Relaxed point defects in Ag2In2Se3S (C2)

Each is one defect in a periodic cell, named by the atoms that it adds and removes. Nearby atoms may have rearranged, and its site needn't be the most stable one. Unless it was free, the lattice is the bulk crystal's, which may come from another functional.

One S vacancy (Ag16In16S7Se24), relaxed in HSE06+D3(BJ):
63
Lattice="0 -12.1036 0 -10.2493 18.1554 -5.2732 5.4021 -18.1554 -10.6343" pbc="T T T"
Se -4.81 -7.817 -15.792
Se -2.345 -10.697 -14.575
Se -2.375 -4.581 -14.551
In -4.292 -2.999 -13.887
In -4.539 -9.522 -13.826
S 0.229 -19.611 -13.251
S 0.282 -13.569 -13.246
In -1.639 -12.168 -12.587
In -1.805 -6.221 -12.638
Se -3.722 -7.822 -11.985
Se 2.878 -22.781 -11.902
Se -3.785 -1.357 -11.94
Ag -5.744 0.572 -11.924
Se 2.924 -16.792 -11.841
Ag 0.836 -15.221 -11.416
Ag -5.674 -6.13 -11.432
Ag 0.929 -21.088 -11.311
Se -1.186 -4.663 -10.662
Se -7.401 -1.46 -10.663
Se 5.254 -19.615 -10.561
Se -0.96 -10.714 -10.563
Ag -3.075 -2.933 -9.914
Ag 3.528 -24.285 -9.792
Ag -2.982 -9.169 -9.809
Se -5.07 1.363 -9.384
Se 1.638 -19.512 -9.284
Ag 3.598 -17.584 -9.301
Se -5.024 -4.626 -9.323
Se 1.576 -13.874 -9.239
In -6.944 -3.042 -8.658
In -0.342 -12.273 -8.587
In -0.507 -6.116 -8.638
In -6.967 2.934 -8.616
S 4.052 -22.589 -7.976
S -2.428 -7.517 -7.979
S -2.375 -1.455 -7.974
S -8.925 13.71 -7.872
In 2.393 -15.574 -7.399
In -4.343 -0.092 -7.35
In 2.146 -21.154 -7.338
In -4.373 -6.121 -7.331
Se 0.229 -10.633 -6.674
Se 0.199 -16.749 -6.65
Se -6.307 -1.59 -6.629
Se -6.315 4.443 -6.64
Ag -1.837 -9.101 -6.103
Ag -1.81 -3.058 -6.106
Ag -8.356 6.021 -6.112
Ag -8.36 12.067 -6.029
Se 2.664 -13.868 -5.432
Se -3.774 -4.636 -5.295
Se -3.774 1.39 -5.295
Ag 0.812 -12.141 -4.561
Ag 0.808 -6.083 -4.479
Ag -5.711 3.003 -4.487
Ag -5.738 9.046 -4.484
Se -1.233 -7.66 -3.95
Se -1.242 -1.59 -3.962
In -3.176 -6.121 -3.26
In -3.206 -0.092 -3.24
S 1.377 -10.498 -2.718
In -0.581 -9.169 -1.974
In -0.604 -3.042 -1.932
